Relaxed structures from a DFT study of a free-standing (100) film of 6 cation layers cut from antipolar orthorhombic (Pbca) Hf0.5Zr0.5O2; indexed on a 10.0 × 5.2 × 5.1 Å cell, Hf and Zr in alternate planes, 1×2 cell, bare

They can include metastable forms, forms that only their symmetry keeps from distorting, and reference structures, such as a clean host or a free molecule. Many lattices were held, and may come from another functional. Learned potentials proposed many of the starting structures, and made any amorphous part.

A film (12 Hf, 48 O and 12 Zr atoms), relaxed in r2SCAN+rVV10:
72
Lattice="5.0634 0 0 0 10.477 0 0 0 28.2" pbc="T T F"
O 2.066 3.443 6.99
O 4.607 4.451 6.998
O 2.066 8.682 6.99
O 4.607 9.69 6.998
Zr 3.732 2.959 7.935
Zr 3.732 8.198 7.935
Hf 1.194 4.898 8.028
Hf 1.194 10.136 8.028
O 2.498 1.186 8.802
O 5.048 1.396 8.806
O 2.498 6.424 8.802
O 5.048 6.634 8.806
O 0.039 3.891 9.411
O 2.559 3.924 9.412
O 0.039 9.13 9.411
O 2.559 9.162 9.412
Zr 3.804 0.213 10.25
Hf 1.279 2.373 10.238
Zr 3.804 5.452 10.25
Hf 1.279 7.612 10.238
O 0.653 0.654 11.199
O 3.166 1.961 11.178
O 0.653 5.893 11.199
O 3.166 7.199 11.178
O 0.672 3.26 11.997
O 3.19 4.595 12.025
O 0.672 8.499 11.997
O 3.19 9.834 12.025
Zr 3.819 2.791 12.944
Hf 1.29 5.021 12.95
Zr 3.819 8.03 12.944
Hf 1.29 10.26 12.95
O 5.062 1.225 13.866
O 2.512 1.348 13.866
O 5.062 6.464 13.866
O 2.512 6.586 13.866
O 2.53 3.845 14.334
O 0.017 3.967 14.335
O 2.53 9.083 14.334
O 0.017 9.206 14.335
Zr 3.772 0.172 15.256
Hf 1.238 2.402 15.251
Zr 3.772 5.41 15.256
Hf 1.238 7.641 15.251
O 1.857 0.642 16.204
O 4.401 1.977 16.176
O 1.857 5.88 16.204
O 4.401 7.215 16.176
O 1.875 3.274 17.001
O 4.425 4.581 17.023
O 1.875 8.513 17.001
O 4.425 9.82 17.023
Zr 3.787 2.833 17.951
Hf 1.248 4.993 17.963
Zr 3.787 8.071 17.951
Hf 1.248 10.232 17.963
O 2.488 1.273 18.789
O 5.032 1.305 18.788
O 2.488 6.512 18.789
O 5.032 6.544 18.788
O 0.03 3.805 19.398
O 2.543 4.016 19.396
O 0.03 9.044 19.398
O 2.543 9.254 19.396
Hf 1.333 2.279 20.172
Hf 1.333 7.518 20.172
Zr 3.858 0.341 20.265
Zr 3.858 5.579 20.265
O 0.462 0.824 21.21
O 2.984 1.833 21.203
O 0.462 6.063 21.21
O 2.984 7.071 21.203

A film (12 Hf, 48 O and 12 Zr atoms), relaxed in r2SCAN+rVV10:
72
Lattice="5.0634 0 0 0 10.477 0 0 0 28.3" pbc="T T F"
O 0.397 8.714 7.021
O 2.919 9.684 7.036
O 2.078 3.447 7.075
O 4.618 4.474 7.082
Zr 3.747 2.969 8.007
Zr 3.832 8.201 7.977
Hf 1.208 4.915 8.101
Hf 1.3 10.16 8.073
O 0.019 1.347 8.731
O 2.523 6.497 8.736
O 2.528 1.25 8.973
O 0.005 6.598 8.971
O 0.042 3.869 9.488
O 2.561 3.975 9.493
O 2.464 9.143 9.462
O 5.01 9.18 9.456
Zr 3.793 0.218 10.316
Hf 1.292 2.388 10.312
Zr 3.813 5.47 10.321
Hf 1.258 7.636 10.305
O 0.632 0.678 11.248
O 3.144 7.209 11.226
O 3.182 1.992 11.271
O 0.667 5.896 11.292
O 0.638 8.528 12.043
O 0.703 3.265 12.088
O 3.22 4.624 12.117
O 3.159 9.838 12.07
Zr 3.828 2.811 13.021
Hf 1.3 5.034 13.028
Zr 3.809 8.04 13.006
Hf 1.279 10.281 13.012
O 5.063 1.238 13.938
O 2.511 1.359 13.934
O 5.062 6.485 13.935
O 2.513 6.606 13.938
O 2.542 3.857 14.419
O 0.03 3.988 14.42
O 2.519 9.102 14.388
O 0.006 9.218 14.39
Zr 3.769 0.186 15.326
Hf 1.244 2.417 15.321
Zr 3.779 5.427 15.327
Hf 1.235 7.658 15.32
O 4.402 1.99 16.244
O 4.404 7.234 16.247
O 1.86 0.655 16.274
O 1.857 5.898 16.272
O 1.875 3.287 17.075
O 4.425 4.599 17.096
O 1.882 8.531 17.067
O 4.431 9.834 17.089
Zr 3.791 2.849 18.019
Hf 1.252 5.009 18.031
Zr 3.791 8.088 18.021
Hf 1.252 10.247 18.033
O 2.493 1.289 18.859
O 5.036 1.321 18.857
O 2.492 6.528 18.858
O 5.036 6.56 18.858
O 0.034 3.822 19.468
O 2.548 4.032 19.465
O 0.035 9.06 19.467
O 2.548 9.27 19.464
Hf 1.339 2.296 20.241
Hf 1.339 7.533 20.243
Zr 3.864 0.358 20.335
Zr 3.864 5.595 20.333
O 0.468 0.841 21.279
O 2.99 1.85 21.272
O 0.467 6.078 21.279
O 2.99 7.088 21.271

A film (12 Hf, 48 O and 12 Zr atoms), relaxed in r2SCAN+rVV10:
72
Lattice="5.0634 0 0 0 10.477 0 0 0 28.3" pbc="T T F"
O 0.398 3.475 7
O 2.92 4.445 7.014
O 2.08 8.685 7.052
O 4.62 9.711 7.059
Zr 3.833 2.963 7.955
Zr 3.749 8.206 7.985
Hf 1.301 4.921 8.052
Hf 1.209 10.152 8.078
O 2.524 1.258 8.715
O 0.02 6.586 8.708
O 0.007 1.359 8.949
O 2.529 6.488 8.952
O 2.466 3.904 9.441
O 5.011 3.941 9.434
O 0.044 9.108 9.465
O 2.563 9.213 9.47
Zr 3.814 0.232 10.299
Hf 1.259 2.397 10.283
Zr 3.794 5.456 10.295
Hf 1.294 7.627 10.291
O 3.141 1.968 11.208
O 0.636 5.914 11.223
O 3.186 7.233 11.247
O 0.663 0.66 11.275
O 0.637 3.288 12.02
O 3.161 4.597 12.05
O 0.705 8.506 12.068
O 3.219 9.864 12.094
Zr 3.814 2.8 12.985
Hf 1.277 5.042 12.991
Zr 3.825 8.05 13
Hf 1.306 10.273 13.007
O 0.012 1.249 13.931
O 2.525 1.364 13.933
O 5.052 6.472 13.903
O 2.501 6.601 13.899
O 2.521 3.86 14.366
O 0.009 3.974 14.371
O 2.544 9.1 14.4
O 0.03 9.23 14.397
Zr 3.791 0.182 15.315
Hf 1.248 2.424 15.308
Zr 3.762 5.428 15.299
Hf 1.235 7.651 15.293
O 1.832 5.883 16.234
O 4.374 7.24 16.203
O 1.892 0.672 16.278
O 4.438 1.982 16.252
O 4.417 4.609 17.046
O 1.862 8.512 17.033
O 1.903 3.3 17.069
O 4.448 9.829 17.098
Zr 3.802 2.837 18.006
Hf 1.239 5.006 18.011
Zr 3.782 8.088 17.999
Hf 1.274 10.255 18.015
O 2.49 6.487 18.836
O 5.033 6.593 18.83
O 0.067 1.285 18.86
O 2.585 1.323 18.865
O 0.003 3.869 19.348
O 2.527 9.217 19.351
O 2.512 3.966 19.59
O 0.009 9.116 19.586
Hf 1.231 2.301 20.25
Hf 1.324 7.534 20.22
Zr 3.763 0.342 20.343
Zr 3.847 5.588 20.317
O 0.453 6.066 21.247
O 2.975 7.092 21.243
O 2.135 0.855 21.3
O 4.675 1.825 21.286
